Relaxed structures from a DFT study of CH2CCHCCH adsorbed on Mo(111)

They can include metastable forms and reference structures, such as a clean host or a free molecule. Learned potentials proposed many of the starting structures, and made any amorphous part.

A slab (C5H4Mo84), relaxed in rev-vdW-DF2 with the first 42 atoms held:
93
Lattice="11.7814 0 0 -5.8907 10.203 0 0 0 25" pbc="T T F"
Mo 9.257 0.486 6
Mo 1.683 1.943 6
Mo 5.891 3.401 6
Mo -1.683 4.859 6
Mo 2.525 6.316 6
Mo 6.732 7.774 6
Mo -0.841 9.231 6
Mo 6.732 0.972 6.909
Mo -0.841 2.429 6.909
Mo 3.366 3.887 6.909
Mo 7.574 5.344 6.909
Mo 0 6.802 6.909
Mo 4.208 8.26 6.909
Mo -3.366 9.717 6.909
Mo 0 0 7.818
Mo 4.208 1.458 7.818
Mo 8.415 2.915 7.818
Mo 0.842 4.373 7.818
Mo 5.049 5.83 7.818
Mo -2.525 7.288 7.818
Mo 1.683 8.745 7.818
Mo 9.257 0.486 8.727
Mo 1.683 1.943 8.727
Mo 5.891 3.401 8.727
Mo -1.683 4.859 8.727
Mo 2.525 6.316 8.727
Mo 6.732 7.774 8.727
Mo -0.841 9.231 8.727
Mo 6.732 0.972 9.636
Mo -0.841 2.429 9.636
Mo 3.366 3.887 9.636
Mo 7.574 5.344 9.636
Mo 0 6.802 9.636
Mo 4.208 8.26 9.636
Mo -3.366 9.717 9.636
Mo 0 0 10.545
Mo 4.208 1.458 10.545
Mo 8.415 2.915 10.545
Mo 0.842 4.373 10.545
Mo 5.049 5.83 10.545
Mo -2.525 7.288 10.545
Mo 1.683 8.745 10.545
Mo 9.247 0.486 11.454
Mo 1.688 1.942 11.461
Mo 5.894 3.393 11.471
Mo -1.68 4.868 11.469
Mo 2.522 6.313 11.466
Mo 6.736 7.774 11.466
Mo -0.847 9.232 11.467
Mo 6.726 0.955 12.407
Mo -0.844 2.431 12.383
Mo 3.371 3.886 12.396
Mo 7.573 5.338 12.399
Mo -0.008 6.806 12.365
Mo 4.211 8.254 12.386
Mo -3.36 9.706 12.389
Mo 11.754 0.004 13.273
Mo 4.216 1.447 13.316
Mo 8.405 2.908 13.302
Mo 0.839 4.369 13.296
Mo 5.053 5.821 13.3
Mo -2.499 7.293 13.327
Mo 1.658 8.732 13.294
Mo 9.248 0.465 14.238
Mo 1.687 1.963 14.233
Mo 2.534 6.344 14.233
Mo 5.886 3.405 14.279
Mo -1.717 4.851 14.261
Mo 6.742 7.747 14.251
Mo -0.82 9.203 14.302
Mo -0.832 2.434 15.007
Mo 3.349 3.904 15.031
Mo 7.585 5.356 15.047
Mo 4.215 8.249 15.019
Mo -3.501 9.761 15.007
Mo 6.78 1.022 15.103
Mo 0.044 6.665 15.138
Mo 11.728 0.023 15.748
Mo 4.241 1.424 15.793
Mo 8.431 2.927 15.767
Mo 0.848 4.347 15.811
Mo 5.056 5.829 15.751
Mo -2.481 7.311 15.814
Mo 1.686 8.796 15.821
C -1.816 9.468 16.314
C -0.378 9.833 16.51
C 0.055 7.511 17.028
H -2.162 8.873 17.225
C 0.498 6.155 17.401
C 0.252 8.843 17.467
H 1.508 6.083 17.844
H -0.252 5.587 17.98
H 0.602 9.143 18.462

A slab (C5H4Mo84), relaxed in rev-vdW-DF2 with the first 42 atoms held:
93
Lattice="11.7814 0 0 -5.8907 10.203 0 0 0 25" pbc="T T F"
Mo 9.257 0.486 6
Mo 1.683 1.943 6
Mo 5.891 3.401 6
Mo -1.683 4.859 6
Mo 2.525 6.316 6
Mo 6.732 7.774 6
Mo -0.841 9.231 6
Mo 6.732 0.972 6.909
Mo -0.841 2.429 6.909
Mo 3.366 3.887 6.909
Mo 7.574 5.344 6.909
Mo 0 6.802 6.909
Mo 4.208 8.26 6.909
Mo -3.366 9.717 6.909
Mo 0 0 7.818
Mo 4.208 1.458 7.818
Mo 8.415 2.915 7.818
Mo 0.842 4.373 7.818
Mo 5.049 5.83 7.818
Mo -2.525 7.288 7.818
Mo 1.683 8.745 7.818
Mo 9.257 0.486 8.727
Mo 1.683 1.943 8.727
Mo 5.891 3.401 8.727
Mo -1.683 4.859 8.727
Mo 2.525 6.316 8.727
Mo 6.732 7.774 8.727
Mo -0.841 9.231 8.727
Mo 6.732 0.972 9.636
Mo -0.841 2.429 9.636
Mo 3.366 3.887 9.636
Mo 7.574 5.344 9.636
Mo 0 6.802 9.636
Mo 4.208 8.26 9.636
Mo -3.366 9.717 9.636
Mo 0 0 10.545
Mo 4.208 1.458 10.545
Mo 8.415 2.915 10.545
Mo 0.842 4.373 10.545
Mo 5.049 5.83 10.545
Mo -2.525 7.288 10.545
Mo 1.683 8.745 10.545
Mo 9.248 0.487 11.465
Mo 1.675 1.951 11.455
Mo 5.898 3.4 11.466
Mo -1.68 4.853 11.47
Mo 2.532 6.328 11.464
Mo 6.73 7.767 11.467
Mo -0.844 9.23 11.469
Mo -0.853 2.424 12.343
Mo 6.734 0.966 12.392
Mo 3.367 3.895 12.385
Mo 7.58 5.339 12.402
Mo 0.004 6.791 12.399
Mo 4.213 8.265 12.408
Mo -3.369 9.708 12.392
Mo 11.761 0.014 13.274
Mo 4.181 1.46 13.275
Mo 8.441 2.89 13.338
Mo 0.847 4.385 13.297
Mo 5.06 5.839 13.308
Mo -2.534 7.274 13.308
Mo 1.682 8.747 13.312
Mo 1.683 1.929 14.225
Mo 5.912 3.424 14.238
Mo -1.703 4.855 14.249
Mo -0.859 9.187 14.244
Mo 9.271 0.487 14.268
Mo 2.527 6.326 14.257
Mo 6.735 7.802 14.269
Mo 6.588 0.984 14.993
Mo 3.357 3.897 15.005
Mo -0.003 6.782 15.047
Mo -3.369 9.722 15.023
Mo -0.754 2.539 15.06
Mo 7.594 5.31 15.051
Mo 4.233 8.205 15.111
Mo 4.165 1.474 15.744
Mo 11.721 0.042 15.785
Mo 0.88 4.407 15.816
Mo 5.057 5.801 15.769
Mo -2.549 7.271 15.755
Mo 1.733 8.736 15.8
Mo 8.55 2.785 15.915
C 8.228 0.601 16.298
C 3.553 9.97 16.534
C 10.372 1.968 17.086
H 8.023 1.252 17.223
C 10.373 0.544 17.414
C -0.333 2.908 17.368
H -0.66 3.906 17.726
H 0.552 2.523 17.904
H 10.753 0.138 18.362

A slab (C5H4Mo84), relaxed in rev-vdW-DF2 with the first 42 atoms held:
93
Lattice="11.7814 0 0 -5.8907 10.203 0 0 0 25" pbc="T T F"
Mo 9.257 0.486 6
Mo 1.683 1.943 6
Mo 5.891 3.401 6
Mo -1.683 4.859 6
Mo 2.525 6.316 6
Mo 6.732 7.774 6
Mo -0.841 9.231 6
Mo 6.732 0.972 6.909
Mo -0.841 2.429 6.909
Mo 3.366 3.887 6.909
Mo 7.574 5.344 6.909
Mo 0 6.802 6.909
Mo 4.208 8.26 6.909
Mo -3.366 9.717 6.909
Mo 0 0 7.818
Mo 4.208 1.458 7.818
Mo 8.415 2.915 7.818
Mo 0.842 4.373 7.818
Mo 5.049 5.83 7.818
Mo -2.525 7.288 7.818
Mo 1.683 8.745 7.818
Mo 9.257 0.486 8.727
Mo 1.683 1.943 8.727
Mo 5.891 3.401 8.727
Mo -1.683 4.859 8.727
Mo 2.525 6.316 8.727
Mo 6.732 7.774 8.727
Mo -0.841 9.231 8.727
Mo 6.732 0.972 9.636
Mo -0.841 2.429 9.636
Mo 3.366 3.887 9.636
Mo 7.574 5.344 9.636
Mo 0 6.802 9.636
Mo 4.208 8.26 9.636
Mo -3.366 9.717 9.636
Mo 0 0 10.545
Mo 4.208 1.458 10.545
Mo 8.415 2.915 10.545
Mo 0.842 4.373 10.545
Mo 5.049 5.83 10.545
Mo -2.525 7.288 10.545
Mo 1.683 8.745 10.545
Mo 9.244 0.477 11.459
Mo 1.681 1.924 11.455
Mo 5.894 3.402 11.46
Mo -1.688 4.872 11.461
Mo 2.527 6.319 11.462
Mo 6.744 7.782 11.479
Mo -0.848 9.233 11.457
Mo 6.712 0.963 12.406
Mo -0.848 2.417 12.368
Mo 3.377 3.877 12.379
Mo 7.586 5.356 12.406
Mo -0.003 6.797 12.355
Mo 4.205 8.259 12.405
Mo -3.355 9.697 12.377
Mo 4.186 1.44 13.311
Mo 8.41 2.916 13.286
Mo 0.848 4.347 13.272
Mo 5.056 5.839 13.301
Mo 1.644 8.731 13.323
Mo 5.863 10.192 13.306
Mo -2.498 7.334 13.354
Mo 9.223 0.472 14.236
Mo 1.684 1.933 14.199
Mo 5.909 3.435 14.233
Mo -1.708 4.863 14.233
Mo 2.561 6.316 14.225
Mo 6.732 7.765 14.274
Mo -0.86 9.289 14.394
Mo 6.75 1.046 15.042
Mo -0.858 2.421 14.987
Mo 3.375 3.88 15.007
Mo 7.602 5.368 15.042
Mo 0.084 6.628 15.011
Mo 4.168 8.265 15.047
Mo -3.547 9.785 15.137
Mo 5.06 5.817 15.748
Mo 11.675 0.039 15.81
Mo 4.202 1.542 15.827
Mo 8.425 2.912 15.753
Mo 0.845 4.271 15.75
Mo -2.34 7.357 15.847
Mo 1.524 8.717 15.79
C -0.887 8.843 16.586
C -0.174 7.633 16.889
C 3.116 0.236 17.101
C 1.696 0.174 17.364
C -1.989 9.268 17.401
H 1.191 1.146 17.535
H -0.097 7.272 17.928
H -4.537 9.566 18.034
H -2.165 8.737 18.357

A slab (C5H4Mo84), relaxed in rev-vdW-DF2 with the first 42 atoms held:
93
Lattice="11.7814 0 0 -5.8907 10.203 0 0 0 25" pbc="T T F"
Mo 9.257 0.486 6
Mo 1.683 1.943 6
Mo 5.891 3.401 6
Mo -1.683 4.859 6
Mo 2.525 6.316 6
Mo 6.732 7.774 6
Mo -0.841 9.231 6
Mo 6.732 0.972 6.909
Mo -0.841 2.429 6.909
Mo 3.366 3.887 6.909
Mo 7.574 5.344 6.909
Mo 0 6.802 6.909
Mo 4.208 8.26 6.909
Mo -3.366 9.717 6.909
Mo 0 0 7.818
Mo 4.208 1.458 7.818
Mo 8.415 2.915 7.818
Mo 0.842 4.373 7.818
Mo 5.049 5.83 7.818
Mo -2.525 7.288 7.818
Mo 1.683 8.745 7.818
Mo 9.257 0.486 8.727
Mo 1.683 1.943 8.727
Mo 5.891 3.401 8.727
Mo -1.683 4.859 8.727
Mo 2.525 6.316 8.727
Mo 6.732 7.774 8.727
Mo -0.841 9.231 8.727
Mo 6.732 0.972 9.636
Mo -0.841 2.429 9.636
Mo 3.366 3.887 9.636
Mo 7.574 5.344 9.636
Mo 0 6.802 9.636
Mo 4.208 8.26 9.636
Mo -3.366 9.717 9.636
Mo 0 0 10.545
Mo 4.208 1.458 10.545
Mo 8.415 2.915 10.545
Mo 0.842 4.373 10.545
Mo 5.049 5.83 10.545
Mo -2.525 7.288 10.545
Mo 1.683 8.745 10.545
Mo 9.262 0.492 11.464
Mo 1.677 1.945 11.464
Mo 5.89 3.404 11.466
Mo -1.683 4.856 11.465
Mo 2.52 6.316 11.462
Mo 6.736 7.772 11.463
Mo -0.841 9.229 11.463
Mo -0.009 6.786 12.337
Mo 6.729 0.967 12.387
Mo -0.83 2.439 12.368
Mo 3.362 3.886 12.4
Mo 7.584 5.336 12.409
Mo 4.204 8.259 12.386
Mo -3.37 9.709 12.398
Mo 0.004 0.01 13.304
Mo 4.195 1.459 13.298
Mo 8.423 2.914 13.299
Mo 0.815 4.38 13.298
Mo 5.045 5.834 13.293
Mo -2.507 7.266 13.316
Mo 1.681 8.75 13.29
Mo 9.238 0.491 14.224
Mo 2.507 6.298 14.247
Mo 6.723 7.788 14.249
Mo -0.863 9.23 14.219
Mo 1.685 1.978 14.281
Mo 5.866 3.401 14.257
Mo -1.703 4.812 14.343
Mo 6.712 0.952 15.017
Mo 3.366 3.903 15.036
Mo 7.524 5.375 15.04
Mo 0.049 6.914 15.038
Mo 4.176 8.281 15.01
Mo -3.375 9.696 15.032
Mo -0.799 2.356 15.088
Mo 4.197 1.449 15.74
Mo 5.035 5.855 15.747
Mo 8.385 2.893 15.794
Mo 0.832 4.439 15.814
Mo -2.517 7.232 15.828
Mo 1.68 8.77 15.809
Mo 5.902 10.153 15.772
C -1.385 4.056 16.559
C 10.095 2.74 17.031
C -0.841 6.488 17.022
C 0.239 7.407 17.343
C -0.733 5.079 17.368
H -0.055 8.442 17.603
H 1.072 7.016 17.955
H 10.289 2.424 18.064
H -0.443 4.803 18.397

A slab (C5H4Mo84), relaxed in rev-vdW-DF2 with the first 42 atoms held:
93
Lattice="11.7814 0 0 -5.8907 10.203 0 0 0 25" pbc="T T F"
Mo 9.257 0.486 6
Mo 1.683 1.943 6
Mo 5.891 3.401 6
Mo -1.683 4.859 6
Mo 2.525 6.316 6
Mo 6.732 7.774 6
Mo -0.841 9.231 6
Mo 6.732 0.972 6.909
Mo -0.841 2.429 6.909
Mo 3.366 3.887 6.909
Mo 7.574 5.344 6.909
Mo 0 6.802 6.909
Mo 4.208 8.26 6.909
Mo -3.366 9.717 6.909
Mo 0 0 7.818
Mo 4.208 1.458 7.818
Mo 8.415 2.915 7.818
Mo 0.842 4.373 7.818
Mo 5.049 5.83 7.818
Mo -2.525 7.288 7.818
Mo 1.683 8.745 7.818
Mo 9.257 0.486 8.727
Mo 1.683 1.943 8.727
Mo 5.891 3.401 8.727
Mo -1.683 4.859 8.727
Mo 2.525 6.316 8.727
Mo 6.732 7.774 8.727
Mo -0.841 9.231 8.727
Mo 6.732 0.972 9.636
Mo -0.841 2.429 9.636
Mo 3.366 3.887 9.636
Mo 7.574 5.344 9.636
Mo 0 6.802 9.636
Mo 4.208 8.26 9.636
Mo -3.366 9.717 9.636
Mo 0 0 10.545
Mo 4.208 1.458 10.545
Mo 8.415 2.915 10.545
Mo 0.842 4.373 10.545
Mo 5.049 5.83 10.545
Mo -2.525 7.288 10.545
Mo 1.683 8.745 10.545
Mo 9.254 0.493 11.472
Mo 1.683 1.935 11.466
Mo 5.888 3.399 11.482
Mo -1.683 4.852 11.458
Mo 2.531 6.316 11.462
Mo 6.727 7.771 11.464
Mo -0.838 9.239 11.467
Mo 6.733 0.975 12.419
Mo -0.834 2.417 12.384
Mo 3.374 3.874 12.407
Mo 7.562 5.34 12.357
Mo -0.005 6.804 12.378
Mo 4.205 8.265 12.396
Mo -3.368 9.703 12.401
Mo 0.002 0 13.301
Mo 4.195 1.445 13.318
Mo 8.405 2.936 13.305
Mo 0.848 4.373 13.279
Mo 5.049 5.824 13.294
Mo -2.537 7.281 13.255
Mo 1.676 8.742 13.289
Mo -1.669 4.844 14.174
Mo 9.259 0.516 14.287
Mo 1.684 1.919 14.272
Mo 5.928 3.337 14.333
Mo 2.537 6.33 14.257
Mo 6.736 7.795 14.268
Mo -0.884 9.208 14.279
Mo 6.757 0.87 15.039
Mo -0.83 2.429 15.022
Mo 7.589 5.445 15.019
Mo -0.029 6.795 14.996
Mo 4.198 8.294 15.027
Mo 3.265 3.892 15.056
Mo -3.355 9.67 15.063
Mo 4.214 1.407 15.778
Mo 8.493 2.99 15.846
Mo 0.836 4.387 15.75
Mo 4.95 5.829 15.765
Mo 1.669 8.717 15.757
Mo 5.884 10.201 15.756
Mo -2.449 7.159 15.89
C 6.37 4.083 16.323
C 4.987 3.618 16.45
C 8.636 4.857 16.992
C 7.264 4.619 17.325
H 4.802 3.075 17.416
C -2.302 5.798 17.692
H -1.255 5.517 17.851
H 6.856 4.843 18.327
H -2.747 6.295 18.572
